Relaxed structures: P4/nmm PrOBr(001) on Fm-3m GeTe(100)

1 cell of PrOBr(001) on 1 of GeTe(100), with [010] along [011]; the film is strained by +2.5% and +2.5% in the plane and −3.2% along its normal. The learned potential PET-MAD placed the film on the substrate, for up to three pairs of terminations. DFT then relaxed up to 6 Å on each side of the interface, with the rest of the substrate held and the rest of the film rigid, and the same atoms of each slab alone.

The interface (6 Br, 8 Ge, 6 O, 6 Pr and 8 Te atoms), relaxed in r2SCAN+rVV10:
34
Lattice="4.2036 0 0 0 4.2036 0 0 0 57.6" pbc="T T F"
Te 0.001 4.084 7.092
Ge 2.103 2.269 7.264
Ge 4.2 0.091 9.926
Te 2.103 2.001 10.046
Te 0 0 13.069
Ge 2.102 2.102 13.069
Ge 0 0 16.041
Te 2.102 2.102 16.041
Te 0 0 19.013
Ge 2.102 2.102 19.013
Ge 0 0 21.986
Te 2.102 2.102 21.986
Te 4.202 4.185 24.972
Ge 2.102 2.238 25.12
Ge 0.006 0.16 27.738
Te 2.109 2.058 28.016
Br 0.004 4.148 30.877
Pr 2.107 2.044 32.358
O 0.005 2.044 33.497
O 2.107 4.146 33.497
Pr 0.005 4.145 34.637
Br 2.107 2.042 36.089
Br 0.005 4.144 38.025
Pr 2.107 2.042 39.486
O 0.005 2.042 40.622
O 2.107 4.143 40.623
Pr 0.005 4.144 41.759
Br 2.107 2.042 43.219
Br 0.005 4.144 45.155
Pr 2.105 2.043 46.63
O 0.01 2.044 47.802
O 2.11 4.146 47.802
Pr 0.004 4.145 48.968
Br 2.104 2.046 50.537

The strained slab of P4/nmm PrOBr(001) alone (6 Br, 6 O and 6 Pr atoms), relaxed in r2SCAN+rVV10:
18
Lattice="4.2036 0 0 0 4.2036 0 0 0 33.6" pbc="T T F"
Br 0.006 4.131 6.963
Pr 2.109 2.028 8.533
O 0.007 2.028 9.668
O 2.109 4.13 9.668
Pr 0.007 4.13 10.808
Br 2.109 2.026 12.268
Br 0.008 4.129 14.204
Pr 2.109 2.026 15.665
O 0.008 2.027 16.8
O 2.109 4.127 16.801
Pr 0.008 4.128 17.937
Br 2.109 2.026 19.398
Br 0.008 4.129 21.334
Pr 2.108 2.027 22.809
O 0.012 2.028 23.98
O 2.112 4.13 23.981
Pr 0.007 4.13 25.147
Br 2.106 2.03 26.716
